Relaxed point defects in LaCdPO (P4/nmm)

Each is one defect in a periodic cell, named by the atoms that it adds and removes. Nearby atoms may have rearranged, and its site needn't be the most stable one. Unless it was free, the lattice is the bulk crystal's, which may come from another functional.

P in place of one La atom (Cd16La15O16P17, charge -5, atomic moments summing to 0.5 μB), loosely relaxed in r2SCAN:
64
Lattice="-8.3585 -8.3585 0 8.3585 -8.3585 0 0 -8.3585 9.1356" pbc="T T T"
O -3.17 -13.551 0.043
O 1.08 -9.386 0.007
O 5.188 -9.429 0.04
O -1.016 -7.313 0.05
O 1.079 -5.234 0.007
O -5.189 -11.54 0.051
O -1.06 -11.455 0.09
O 3.17 -11.445 0.051
O -3.086 -9.418 0.113
O -3.086 -5.204 0.115
O -1.059 -3.17 0.091
La -3.14 -11.49 1.249
La 1.043 -11.525 1.18
La 5.219 -11.488 1.247
La -3.172 -7.311 1.185
La 1.086 -7.31 1.16
La 5.262 -7.311 1.171
La 1.044 -3.097 1.183
P 1.467 -15.671 1.677
P 2.692 -14.039 2.476
P -5.664 -8.942 2.475
P -1.17 -17.88 2.89
P -5.244 -13.596 2.941
P -1.171 -13.46 2.891
P -1.023 -9.387 2.939
P 3.113 -9.382 2.936
P -1.021 -5.236 2.939
Cd -0.984 -15.67 4.333
Cd 1.044 -17.801 4.447
Cd 1.041 -13.538 4.444
Cd 5.08 -13.528 4.378
Cd -3.282 -9.453 4.377
Cd 3.26 -11.586 4.542
Cd -5.096 -11.393 4.549
Cd -3.139 -17.8 4.642
Cd -5.188 -15.67 4.644
Cd 3.119 -15.668 4.595
Cd -7.284 -13.554 4.61
Cd -3.137 -13.541 4.646
Cd 1.074 -9.427 4.607
Cd -1.064 -7.313 4.606
Cd -1.108 -19.893 4.688
Cd -1.11 -11.443 4.689
P 1.113 -19.792 6.206
P -2.996 -15.671 6.187
P 1.013 -15.671 6.183
P 5.198 -15.671 6.166
P 1.114 -11.548 6.202
P 1.05 -7.312 6.273
P -3.002 -11.636 6.51
P 5.356 -11.348 6.507
La 3.177 -17.796 7.943
La 3.176 -13.548 7.944
La -1.019 -21.953 8.017
La -5.222 -17.76 8.005
La -1.059 -17.774 8.007
La -5.222 -13.582 8.006
La -1.06 -13.568 8.009
La -1.018 -9.39 8.017
O -4.848 -15.671 8.779
O 1.041 -21.634 8.889
O 7.029 -15.672 8.931
O 1.042 -9.708 8.888
O 3.154 -15.672 9.108

P in place of one Cd atom (Cd15La16O16P17, charge +1), relaxed in r2SCAN:
64
Lattice="-8.3585 -8.3585 0 8.3585 -8.3585 0 0 -8.3585 9.1356" pbc="T T T"
O 1.047 -13.57 0.007
O -5.225 -11.482 0.02
O -1.045 -11.489 0.017
O 3.135 -11.499 0.017
O -7.31 -9.411 0.008
O -3.14 -9.408 0.011
O 3.135 -7.312 0.007
O -3.138 -5.211 0.01
O -1.046 -3.136 0.016
La 1.034 -15.67 1.151
La -3.141 -11.504 1.184
La 1.052 -11.472 1.184
La 5.215 -11.473 1.188
La -3.132 -7.31 1.152
La 1.046 -7.314 1.182
La 5.217 -7.313 1.169
La 1.048 -3.152 1.186
P -1.039 -17.759 2.871
P -5.225 -13.588 2.894
P -1.04 -13.58 2.87
P 3.131 -13.585 2.927
P -5.227 -9.389 2.933
P -1.054 -9.4 2.878
P 3.132 -9.39 2.895
P -1.055 -5.224 2.878
Cd 1.044 -17.821 4.525
Cd -0.986 -15.67 4.535
Cd 1.047 -13.521 4.523
Cd 5.217 -13.525 4.523
Cd -3.138 -9.46 4.526
Cd -1.103 -7.312 4.547
Cd -1.046 -19.851 4.586
Cd -3.12 -17.751 4.556
Cd -5.224 -15.669 4.585
P 3.127 -15.673 4.642
Cd -3.12 -13.589 4.556
Cd -5.225 -11.522 4.593
Cd -1.046 -11.491 4.586
Cd 3.134 -11.458 4.592
Cd 1.03 -9.392 4.559
Cd 1.03 -5.231 4.56
P 1.344 -15.671 6.102
P 4.925 -15.672 6.107
P -3.055 -15.67 6.244
P 0.979 -7.312 6.247
P 1.043 -19.848 6.265
P -3.127 -11.492 6.265
P 1.043 -11.493 6.264
P 5.231 -11.49 6.264
La -1.025 -21.913 7.972
La -5.225 -17.769 7.966
La -1.061 -17.784 7.978
La 3.136 -17.771 7.975
La -5.225 -13.571 7.967
La -1.057 -13.559 7.977
La 3.138 -13.567 7.976
La -1.023 -9.428 7.973
O 1.038 -17.752 9.122
O 5.232 -17.753 9.121
O -5.223 -15.67 9.125
O -1.028 -15.672 9.108
O 7.306 -15.671 9.092
O 1.039 -13.589 9.125
O 5.231 -13.585 9.124

La in place of one O atom (Cd16La17O15P16, charge +1), loosely relaxed in r2SCAN:
64
Lattice="-8.3585 -8.3585 0 8.3585 -8.3585 0 0 -8.3585 9.1356" pbc="T T T"
O -0.846 -15.674 0.003
O -3.075 -13.647 0.015
O -3.122 -9.518 0.043
O 1.053 -9.379 0.014
O 5.279 -9.34 0.017
O -1.065 -7.315 0.002
O 1.053 -5.248 0.014
O -3.128 -5.115 0.045
O 3.203 -11.333 0.078
O 3.163 -7.316 0.081
O 3.211 -3.303 0.077
La -3.171 -7.315 1.08
La 1.063 -11.508 1.158
La 1.034 -7.313 1.21
La 1.066 -3.115 1.15
La -3.057 -11.574 1.284
La 5.298 -11.415 1.281
La 5.331 -7.314 1.278
La 0.871 -15.641 1.869
P -0.908 -17.782 2.818
P -0.914 -13.548 2.828
P -1.095 -9.517 2.76
P -5.216 -9.366 2.842
P -1.098 -5.109 2.753
P -5.121 -13.616 2.927
P 3.147 -13.611 2.85
P 3.23 -9.367 2.929
Cd -1.29 -7.313 4.123
Cd 1.004 -9.498 4.392
Cd 1.006 -5.122 4.375
Cd -1.037 -19.773 4.52
Cd 5.213 -13.555 4.533
Cd -1.039 -11.563 4.533
Cd -5.172 -11.502 4.499
Cd 3.187 -11.481 4.502
Cd -3.152 -9.432 4.529
Cd 1.09 -17.763 4.634
Cd 3.139 -15.67 4.621
Cd 1.089 -13.575 4.644
Cd -1.11 -15.67 4.66
Cd 3.006 -7.311 4.693
Cd -3.132 -17.503 4.754
Cd -3.132 -13.84 4.763
P 0.589 -7.3 5.756
P 1.094 -19.857 6.221
P 5.229 -15.675 6.199
P -3.049 -11.508 6.212
P 1.096 -11.488 6.227
P 5.317 -11.481 6.205
P 1.033 -15.672 6.3
P -3.868 -15.674 6.907
La -4.964 -18.264 7.805
La -4.978 -13.096 7.813
La -1.11 -21.903 7.918
La -1.116 -9.448 7.916
La -1.026 -17.77 7.983
La 3.153 -17.649 7.991
La 3.153 -13.702 7.992
La -1.03 -13.577 7.985
La -6.768 -15.69 8.238
O 1.164 -9.45 8.932
O 1.163 -21.928 8.959
O -1.004 -19.893 9.113
O -1.012 -11.455 9.112

La in place of one O atom (Cd16La17O15P16, charge +3), loosely relaxed in r2SCAN:
64
Lattice="-8.3585 -8.3585 0 8.3585 -8.3585 0 0 -8.3585 9.1356" pbc="T T T"
O -0.824 -15.674 0.047
O -3.073 -13.622 0.005
O -5.14 -11.575 0.015
O -1.005 -11.548 0.009
O 3.217 -11.412 0.015
O -3.113 -9.447 0.012
O 1.077 -9.412 0.024
O 5.285 -9.364 0.005
O -1.033 -7.314 0.016
O 3.17 -7.315 0.036
O -3.114 -5.18 0.013
O 1.077 -5.214 0.024
O -1.004 -3.08 0.013
La 1.101 -11.517 1.151
La -3.077 -7.313 1.158
La 1.067 -7.313 1.194
La 5.281 -7.314 1.196
La 1.103 -3.112 1.154
La -3.069 -11.54 1.261
La 5.287 -11.445 1.263
La 0.796 -15.671 1.936
P -5.161 -13.545 2.823
P -1.123 -9.504 2.776
P 3.197 -9.44 2.825
P -1.124 -5.125 2.776
P 3.062 -13.637 2.874
P -5.297 -9.349 2.874
P -1.088 -17.707 3.017
P -1.089 -13.638 3.017
Cd -1.235 -7.315 4.25
Cd 1.026 -9.506 4.337
Cd 1.027 -5.121 4.334
Cd 3.115 -7.314 4.444
Cd 5.183 -13.583 4.519
Cd -5.228 -11.459 4.517
Cd 3.131 -11.527 4.517
Cd -3.177 -9.404 4.519
Cd -1.041 -19.858 4.592
Cd -3.195 -17.749 4.628
Cd -3.195 -13.595 4.628
Cd -1.042 -11.487 4.592
Cd 1.045 -17.776 4.7
Cd 3.119 -15.671 4.664
Cd 1.044 -13.566 4.698
Cd -1.15 -15.671 4.851
P 0.821 -7.312 5.699
P 1.074 -19.894 6.25
P 5.244 -15.673 6.224
P -3.104 -11.454 6.244
P 5.255 -11.532 6.244
P 1.018 -15.671 6.348
P 1.073 -11.45 6.251
P -3.362 -15.672 6.402
La -4.934 -18.157 7.796
La -4.935 -13.19 7.795
La -1.12 -21.879 7.912
La -1.119 -9.47 7.915
La -0.983 -17.784 8.006
La 3.165 -17.691 7.966
La 3.165 -13.654 7.967
La -0.985 -13.56 8.009
La -6.831 -15.674 8.26
O 1.152 -21.964 9.042
O -7.205 -17.741 9.044

La in place of one O atom (Cd16La17O15P16, charge +5), loosely relaxed in r2SCAN:
64
Lattice="-8.3585 -8.3585 0 8.3585 -8.3585 0 0 -8.3585 9.1356" pbc="T T T"
O -3.067 -13.633 0.014
O -0.977 -11.575 0.021
O 1.08 -9.419 0.007
O 5.292 -9.35 0.013
O -1.013 -7.315 0.011
O 3.168 -7.314 0.036
O 1.08 -5.208 0.007
O -0.979 -3.055 0.017
O -0.869 -15.673 0.149
La 1.133 -11.498 1.133
La 1.129 -3.129 1.133
La -3.06 -11.549 1.227
La 5.298 -11.434 1.225
La -2.92 -7.313 1.192
La 1.089 -7.314 1.198
La 5.206 -7.312 1.24
La 0.535 -15.675 1.969
P 2.998 -13.693 2.794
P -1.079 -9.431 2.786
P -5.36 -9.292 2.793
P -1.08 -5.196 2.786
P -5.234 -13.584 2.873
P 3.124 -9.402 2.872
P -1.161 -17.729 3.058
P -1.158 -13.616 3.058
Cd 5.156 -13.642 4.413
Cd 3.091 -11.575 4.42
Cd -5.268 -11.411 4.419
Cd -3.204 -9.345 4.413
Cd -1.155 -7.315 4.413
Cd 1.018 -9.446 4.467
Cd 1.016 -5.181 4.468
Cd 3.073 -15.671 4.628
Cd -3.239 -13.564 4.626
Cd 7.325 -11.546 4.562
Cd -1.034 -11.438 4.561
Cd 5.116 -9.422 4.626
Cd 3.069 -7.313 4.554
Cd 1.008 -17.761 4.679
Cd 1.006 -13.583 4.68
Cd -1.229 -15.674 4.917
P 0.824 -7.314 6.057
P 1.074 -19.861 6.23
P 5.199 -15.673 6.199
P 5.257 -11.633 6.151
P 1.074 -11.484 6.23
P -3.1 -11.353 6.15
P 0.971 -15.672 6.336
P -3.446 -15.672 6.457
La -4.909 -18.366 7.627
La -4.91 -12.981 7.627
La 3.185 -17.643 7.941
La 3.185 -13.703 7.94
La -1.057 -21.968 7.951
La -0.961 -17.814 8.002
La -0.961 -13.534 8.003
La -1.056 -9.377 7.951
La -6.266 -15.672 8.464
O 1.254 -22.087 9.004
O -7.103 -17.617 9
O 3.226 -19.728 9.128
O -3.176 -17.775 9.099
O -3.175 -13.568 9.099
O 3.225 -11.619 9.13

La in place of one O atom (Cd16La17O15P16, charge +2, atomic moments summing to 0.5 μB), loosely relaxed in r2SCAN:
64
Lattice="-8.3585 -8.3585 0 8.3585 -8.3585 0 0 -8.3585 9.1356" pbc="T T T"
O -0.809 -15.675 0.012
O -3.119 -9.541 0.044
O 1.062 -9.386 0.016
O 5.282 -9.325 0.022
O -1.057 -7.315 0.011
O 5.285 -5.304 0.021
O 1.062 -5.241 0.016
O -3.122 -5.09 0.042
O 3.212 -11.313 0.092
O 3.161 -7.315 0.079
O 3.217 -3.318 0.093
La -3.146 -7.315 1.049
La 1.076 -11.515 1.164
La 1.039 -7.313 1.219
La 1.079 -3.11 1.16
La -3.044 -11.591 1.295
La 5.313 -11.399 1.292
La 5.291 -7.313 1.286
La 0.805 -15.657 1.852
P -1.092 -9.533 2.733
P -1.095 -5.093 2.728
P -0.938 -17.762 2.845
P -0.937 -13.573 2.847
P 3.108 -13.624 2.848
P -5.252 -9.359 2.844
P -5.139 -13.654 2.965
P 3.216 -9.33 2.967
Cd -1.309 -7.312 4.049
Cd 0.986 -9.489 4.395
Cd 0.986 -5.133 4.384
Cd -1.037 -19.789 4.521
Cd 5.203 -13.565 4.499
Cd -1.037 -11.55 4.527
Cd -5.183 -11.504 4.482
Cd 3.175 -11.48 4.483
Cd -3.158 -9.42 4.498
Cd 1.079 -17.766 4.647
Cd 3.122 -15.671 4.629
Cd -3.13 -17.514 4.747
Cd -1.109 -15.67 4.672
Cd 1.079 -13.575 4.652
Cd -5.371 -15.669 4.784
Cd -3.128 -13.828 4.751
P 0.491 -7.306 5.758
P 1.092 -19.861 6.222
P 5.229 -15.672 6.175
P -3.051 -11.483 6.184
P 1.093 -11.483 6.225
P 5.312 -11.505 6.182
P 1.01 -15.672 6.306
P -3.837 -15.676 6.974
La -4.935 -18.325 7.792
La -4.945 -13.028 7.797
La -1.105 -21.914 7.923
La -1.109 -9.434 7.923
La -1.009 -17.784 7.991
La 3.154 -17.637 7.984
La 3.154 -13.711 7.984
La -1.01 -13.564 7.992
La -6.688 -15.684 8.139
O -7.143 -17.748 8.948
O 1.214 -21.974 8.958
O -0.99 -19.917 9.124
O -0.994 -11.43 9.123

La in place of one O atom (Cd16La17O15P16, charge +4, atomic moments summing to 0.5 μB), loosely relaxed in r2SCAN:
64
Lattice="-8.3585 -8.3585 0 8.3585 -8.3585 0 0 -8.3585 9.1356" pbc="T T T"
O -3.05 -13.646 0.008
O -5.118 -11.607 0.012
O -0.985 -11.562 0.012
O 3.243 -11.38 0.011
O 1.09 -9.412 0.01
O 5.309 -9.337 0.009
O -1.022 -7.315 0.003
O 3.177 -7.313 0.038
O 1.088 -5.216 0.011
O -0.986 -3.066 0.012
O -0.738 -15.672 0.092
La 1.128 -11.505 1.142
La -3.023 -7.314 1.124
La 1.124 -3.124 1.144
La -3.048 -11.555 1.248
La 5.311 -11.429 1.25
La 1.073 -7.314 1.192
La 5.242 -7.312 1.22
La 0.629 -15.674 2.042
P 3.008 -13.666 2.838
P -5.194 -13.574 2.847
P -1.11 -9.482 2.768
P 3.165 -9.412 2.847
P -5.352 -9.321 2.838
P -1.109 -5.146 2.768
P -1.132 -17.717 3.055
P -1.13 -13.63 3.054
Cd -1.216 -7.315 4.282
Cd 1.011 -9.476 4.379
Cd 1.011 -5.154 4.38
Cd 5.161 -13.61 4.457
Cd 3.108 -11.542 4.469
Cd -5.252 -11.444 4.467
Cd -3.2 -9.376 4.456
Cd 3.081 -7.313 4.515
Cd -3.227 -13.582 4.64
Cd -1.05 -11.456 4.586
Cd 7.31 -11.53 4.589
Cd 5.13 -9.404 4.642
Cd 1.021 -17.781 4.713
Cd 3.095 -15.672 4.652
Cd 1.021 -13.563 4.711
Cd -1.205 -15.672 4.916
P 0.785 -7.315 5.842
P 1.074 -19.889 6.239
P 5.222 -15.672 6.201
P 5.242 -11.587 6.201
P 1.073 -11.456 6.238
P -3.116 -11.398 6.2
P 0.996 -15.672 6.34
P -3.402 -15.672 6.44
La -4.913 -18.245 7.743
La -4.908 -13.102 7.742
La -1.077 -21.901 7.918
La -1.077 -9.444 7.919
La -0.963 -17.802 8
La 3.188 -17.669 7.951
La 3.186 -13.676 7.951
La -0.962 -13.544 8.001
La -6.661 -15.671 8.35
O 1.21 -21.954 8.995
O -7.15 -17.747 8.997
O -3.111 -17.823 9.122
O -3.108 -13.521 9.124

La in place of one P atom (Cd16La17O16P15, charge +2), loosely relaxed in r2SCAN:
64
Lattice="-8.3585 -8.3585 0 8.3585 -8.3585 0 0 -8.3585 9.1356" pbc="T T T"
O -1.03 -15.673 0.031
O -3.093 -13.556 0.022
O 1.045 -13.564 0.013
O -5.199 -11.494 0.005
O 3.158 -11.492 0.008
O -3.181 -9.436 0.02
O 5.263 -9.43 0.022
O -5.24 -7.313 0.013
O -3.18 -5.188 0.018
O 1.043 -1.063 0.014
La 1.042 -11.435 1.094
La -3.135 -7.314 1.142
La 5.22 -7.313 1.144
La 1.043 -3.201 1.087
La 1.05 -15.672 1.264
La -3.143 -11.5 1.275
La 5.214 -11.483 1.282
La 1.003 -7.318 1.567
P -1.077 -17.75 2.842
P -5.291 -13.631 2.815
P -1.077 -13.592 2.843
P -0.978 -9.363 2.816
P 3.066 -9.355 2.814
P -0.978 -5.264 2.816
P 3.166 -13.627 2.862
P -5.194 -9.357 2.863
Cd -3.129 -17.689 4.484
Cd 1.046 -17.652 4.502
Cd -3.128 -13.654 4.486
Cd 1.046 -13.69 4.501
Cd 5.226 -13.67 4.49
Cd -5.233 -11.47 4.467
Cd -1.026 -11.506 4.484
Cd 3.128 -11.516 4.466
Cd 7.332 -11.476 4.481
Cd -3.136 -9.313 4.493
Cd -7.306 -13.537 4.608
Cd 1.054 -9.448 4.609
Cd -0.986 -7.314 4.579
Cd 3.107 -7.312 4.594
Cd -0.934 -15.672 4.836
Cd 3.027 -15.669 4.919
P -3.133 -11.489 6.124
P 5.227 -11.495 6.124
P 1.052 -19.752 6.198
P -3.254 -15.673 6.249
P 1.056 -11.59 6.197
P 5.409 -15.67 6.262
P 1.062 -7.313 6.263
La 1.019 -15.668 7.608
La -1.311 -17.958 7.881
La 3.399 -17.949 7.866
La -1.312 -13.385 7.872
La 3.401 -13.397 7.869
La -1.005 -21.98 7.965
La -5.265 -17.73 7.965
La -5.267 -13.614 7.961
La -1.006 -9.364 7.963
O 3.099 -15.673 8.821
O 1.032 -13.7 8.849
O 1.035 -17.638 8.857
O -1.024 -15.672 8.906
O -1.077 -19.854 9.134
O -1.082 -11.491 9.132

La in place of one P atom (Cd16La17O16P15, charge +4), loosely relaxed in r2SCAN:
64
Lattice="-8.3585 -8.3585 0 8.3585 -8.3585 0 0 -8.3585 9.1356" pbc="T T T"
O -3.11 -13.552 0.03
O -5.19 -11.465 0.041
O -1.073 -11.518 0.031
O 3.164 -11.523 0.043
O -3.155 -9.434 0.043
O 5.248 -9.433 0.032
O 7.291 -7.313 0.004
O -3.155 -5.192 0.039
O -1.077 -3.111 0.031
La 1.038 -11.469 1.137
La -3.109 -7.312 1.135
La 5.184 -7.314 1.124
La 1.039 -3.164 1.129
La 1.037 -15.673 1.195
La -3.126 -11.492 1.308
La 5.229 -11.494 1.308
La 0.992 -7.315 1.599
P -1.042 -17.769 2.843
P -5.277 -13.63 2.845
P -1.043 -13.574 2.843
P 3.12 -13.588 2.833
P -5.239 -9.398 2.833
P 3.08 -9.353 2.845
P -1.001 -9.359 2.85
P -1 -5.267 2.851
Cd 1.046 -17.677 4.514
Cd -0.958 -15.672 4.5
Cd 3.059 -15.671 4.479
Cd 1.045 -13.665 4.514
Cd -3.13 -13.612 4.501
Cd 5.219 -13.608 4.501
Cd -5.248 -11.493 4.503
Cd -1.014 -11.496 4.523
Cd 3.111 -11.493 4.502
Cd 7.345 -11.487 4.522
Cd -3.142 -9.377 4.501
Cd 5.226 -9.372 4.501
Cd -5.194 -15.67 4.623
Cd -7.312 -13.564 4.619
Cd 1.047 -9.42 4.62
Cd -1.073 -7.313 4.626
P 1.057 -19.749 6.217
P -3.007 -15.671 6.231
P 5.112 -15.673 6.227
P 1.056 -11.593 6.216
P -3.134 -11.494 6.152
P 5.226 -11.491 6.151
P 1.055 -7.312 6.276
La 1.083 -15.664 7.618
La -1.283 -17.989 7.909
La 3.371 -18.017 7.905
La -1.279 -13.358 7.908
La 3.374 -13.328 7.897
La -1.019 -21.967 7.964
La -5.249 -17.734 7.974
La -5.252 -13.612 7.976
La -1.019 -9.378 7.968
O 1.042 -17.646 8.839
O 3.028 -15.671 8.826
O 1.045 -13.688 8.838
O -0.92 -15.673 8.889
O 1.04 -21.922 9.132
O -5.201 -15.673 9.129
O 1.042 -9.422 9.131

La in place of one P atom (Cd16La17O16P15, charge +3, atomic moments summing to 0.5 μB), loosely relaxed in r2SCAN:
64
Lattice="-8.3585 -8.3585 0 8.3585 -8.3585 0 0 -8.3585 9.1356" pbc="T T T"
O -1.05 -15.674 0.018
O -3.102 -13.552 0.024
O 1.043 -13.563 0.006
O -5.194 -11.479 0.018
O -1.077 -11.503 0.013
O 3.163 -11.506 0.02
O -3.169 -9.434 0.031
O 5.257 -9.432 0.023
O -5.22 -7.314 0.008
O -3.169 -5.192 0.03
O -1.078 -3.125 0.012
O 1.043 -1.064 0.005
La 1.043 -11.443 1.104
La -3.124 -7.313 1.142
La 5.199 -7.313 1.13
La 1.043 -3.187 1.1
La 1.041 -15.672 1.226
La -3.136 -11.498 1.287
La 5.221 -11.487 1.287
La 0.986 -7.314 1.584
P -5.288 -13.633 2.829
P -0.989 -9.361 2.832
P 3.07 -9.352 2.829
P -0.988 -5.266 2.833
P -1.06 -17.751 2.851
P -1.061 -13.593 2.852
P 3.146 -13.618 2.855
P -5.213 -9.367 2.855
Cd 1.045 -17.674 4.515
Cd 1.044 -13.67 4.515
Cd -3.134 -13.635 4.491
Cd 5.227 -13.638 4.495
Cd -5.242 -11.481 4.48
Cd -1.02 -11.502 4.501
Cd 3.119 -11.505 4.48
Cd 7.339 -11.481 4.5
Cd -3.134 -9.347 4.496
Cd 5.224 -9.35 4.49
Cd -5.225 -15.671 4.618
Cd -7.31 -13.552 4.615
Cd 1.05 -9.434 4.616
Cd -1.029 -7.314 4.614
Cd -0.941 -15.673 4.683
Cd 3.037 -15.671 4.699
P -3.133 -11.494 6.136
P 5.227 -11.491 6.137
P 1.054 -19.756 6.211
P -3.146 -15.672 6.247
P 5.276 -15.672 6.248
P 1.057 -11.587 6.209
P 1.058 -7.313 6.271
La 1.056 -15.668 7.611
La -1.298 -17.968 7.893
La 3.389 -17.984 7.878
La -1.3 -13.374 7.887
La 3.391 -13.36 7.875
La -1.008 -21.977 7.971
La -5.262 -17.726 7.97
La -5.263 -13.618 7.971
La -1.007 -9.37 7.966
O 3.08 -15.672 8.807
O 1.041 -13.698 8.843
O 1.041 -17.64 8.851
O -0.976 -15.671 8.895

La in place of one P atom (Cd16La17O16P15, charge +1, atomic moments summing to 0.5 μB), loosely relaxed in r2SCAN:
64
Lattice="-8.3585 -8.3585 0 8.3585 -8.3585 0 0 -8.3585 9.1356" pbc="T T T"
O -1.035 -15.673 0.039
O -3.102 -13.55 -0.001
O 1.044 -13.581 0.024
O -7.315 -9.405 0.023
O -3.169 -9.43 0.006
O -5.241 -7.314 0.024
O -3.17 -5.195 0.006
La 1.041 -11.451 1.101
La -3.134 -7.313 1.131
La 5.201 -7.311 1.119
La 1.042 -3.181 1.098
La 1.043 -15.673 1.292
La -3.137 -11.495 1.267
La 5.22 -11.488 1.264
La 0.985 -7.318 1.561
P -1.058 -17.781 2.842
P -5.292 -13.645 2.798
P -1.056 -13.562 2.843
P -0.983 -9.351 2.805
P 3.066 -9.342 2.799
P -0.983 -5.276 2.803
P 3.147 -13.593 2.852
P -5.213 -9.391 2.852
Cd -3.114 -13.656 4.456
Cd 5.209 -13.664 4.465
Cd -5.257 -11.477 4.462
Cd -1.003 -11.504 4.484
Cd 3.104 -11.509 4.464
Cd 7.358 -11.48 4.482
Cd -3.153 -9.319 4.466
Cd 5.245 -9.33 4.456
Cd -7.306 -13.573 4.588
Cd 1.053 -9.413 4.59
Cd -1.003 -7.314 4.583
Cd 3.113 -7.313 4.592
Cd 1.049 -17.646 4.684
Cd 1.047 -13.696 4.68
Cd -0.92 -15.672 4.885
Cd 3.019 -15.669 4.925
P -3.134 -11.492 6.107
P 5.228 -11.493 6.107
P 1.057 -19.891 6.228
P -3.258 -15.672 6.24
P 5.394 -15.67 6.249
P 1.057 -11.453 6.228
P 1.056 -7.313 6.27
La 1.041 -15.669 7.604
La 3.382 -17.972 7.848
La 3.385 -13.372 7.846
La -1.291 -17.967 7.857
La -1.294 -13.377 7.854
La -0.996 -21.983 7.962
La -5.274 -17.723 7.959
La -5.275 -13.622 7.96
La -0.998 -9.36 7.961
O 3.113 -15.672 8.814
O 1.036 -17.672 8.859
O -1.011 -15.672 8.901
O 1.036 -13.668 8.852
O -1.074 -19.858 9.124
O 3.159 -19.861 9.133
O -5.197 -19.843 9.132
O 5.254 -17.789 9.135
O -1.076 -11.487 9.123

La in place of one P atom (Cd16La17O16P15, charge -1, atomic moments summing to 0.6 μB), loosely relaxed in r2SCAN:
64
Lattice="-8.3585 -8.3585 0 8.3585 -8.3585 0 0 -8.3585 9.1356" pbc="T T T"
O -7.316 -9.393 0.05
O -5.236 -7.315 0.046
O -1.039 -15.672 0.062
O 1.043 -13.595 0.051
La 1.037 -11.459 1.113
La -3.105 -7.313 1.114
La 5.171 -7.314 1.107
La 1.035 -3.173 1.114
La 1.043 -15.674 1.32
La -3.135 -11.497 1.255
La 5.222 -11.486 1.254
La 0.996 -7.317 1.576
P -1.058 -17.807 2.84
P -5.247 -13.617 2.766
P 3.143 -13.571 2.845
P -1.056 -13.538 2.842
P -5.219 -9.42 2.841
P -1.029 -9.397 2.761
P 3.112 -9.372 2.764
P -1.027 -5.231 2.761
Cd -3.107 -13.655 4.447
Cd 5.205 -13.657 4.444
Cd -3.16 -9.323 4.442
Cd 5.251 -9.332 4.446
Cd -5.279 -11.48 4.458
Cd -0.983 -11.498 4.487
Cd 3.079 -11.506 4.458
Cd 7.38 -11.484 4.487
Cd 1.052 -9.356 4.515
Cd -0.975 -7.313 4.528
Cd 3.091 -7.314 4.548
Cd 1.051 -5.269 4.517
Cd 1.051 -17.646 4.867
Cd -0.9 -15.673 4.932
Cd 2.999 -15.664 4.95
Cd 1.042 -13.693 4.872
P -3.137 -11.493 6.107
P 5.224 -11.492 6.108
P 1.061 -20.017 6.235
P -3.28 -15.673 6.231
P 5.408 -15.672 6.213
P 1.06 -11.321 6.234
P 1.054 -7.312 6.322
La 1.049 -15.669 7.679
La 3.357 -17.993 7.849
La -1.272 -13.361 7.847
La 3.359 -13.35 7.848
La -1.27 -17.981 7.851
La -0.985 -22.004 7.954
La -5.286 -17.707 7.953
La -5.286 -13.639 7.955
La -0.986 -9.339 7.952
O 3.141 -15.672 8.846
O 1.038 -17.75 8.86
O -1.027 -15.671 8.895
O 1.038 -13.591 8.855
O -3.103 -21.915 9.103
O -1.071 -19.879 9.104
O 3.154 -19.881 9.12
O -5.205 -19.823 9.122
O -3.164 -17.786 9.122
O 5.254 -17.786 9.102
O -3.164 -13.557 9.123
O -1.073 -11.465 9.103

Cd in place of one O atom (Cd17La16O15P16, charge +2), loosely relaxed in r2SCAN:
64
Lattice="-8.3585 -8.3585 0 8.3585 -8.3585 0 0 -8.3585 9.1356" pbc="T T T"
O -1.017 -15.674 0.005
O -1.07 -11.471 0.028
O 3.06 -11.356 0.024
O 0.979 -9.354 0.039
O 5.21 -9.388 0.007
O 0.977 -5.267 0.036
O 5.212 -5.236 0.009
O 3.057 -3.267 0.026
O -1.072 -3.155 0.025
O 3.116 -7.312 0.06
O -1.158 -7.313 0.154
La 1.044 -15.671 1.076
La -3.179 -11.483 1.175
La 5.181 -11.498 1.176
La 0.976 -11.438 1.22
La 1.036 -7.31 1.248
La 5.241 -7.313 1.198
La 0.976 -3.185 1.223
La -2.839 -7.304 1.736
P -1.041 -17.762 2.839
P -1.039 -13.579 2.84
P 3.19 -13.646 2.839
P -5.168 -9.335 2.837
P -5.25 -13.582 2.888
P 3.109 -9.402 2.887
P -1.039 -9.389 2.963
P -1.038 -5.233 2.964
Cd 1.075 -17.718 4.49
Cd -0.968 -15.671 4.48
Cd -3.139 -13.56 4.516
Cd 1.073 -13.623 4.492
Cd 3.137 -11.542 4.483
Cd -5.224 -11.443 4.482
Cd 5.217 -9.423 4.518
Cd -1.051 -19.807 4.571
Cd -5.223 -15.671 4.575
Cd 3.152 -15.669 4.629
Cd -7.29 -13.574 4.619
Cd 5.228 -13.587 4.641
Cd -1.051 -11.531 4.572
Cd -3.134 -9.397 4.639
Cd 1.071 -9.412 4.616
Cd -0.968 -7.315 4.768
P -3.025 -15.671 6.119
P 1.021 -19.768 6.206
P 1.047 -15.671 6.249
P 1.022 -11.574 6.206
P -3.155 -11.477 6.233
P 5.205 -11.508 6.234
P 5.243 -15.67 6.321
P 1.147 -7.313 6.352
La -5.379 -18.231 7.772
La -5.381 -13.105 7.773
La -1.082 -21.914 7.992
La -1.115 -17.744 8.008
La 3.086 -17.655 7.975
La 3.089 -13.684 7.979
La -1.115 -13.601 8.004
La -1.083 -9.429 7.984
Cd -4.249 -15.671 8.372
O 1.066 -21.898 9.116
O -3.23 -17.85 9.051
O -3.223 -13.502 9.065
O 1.064 -9.444 9.113
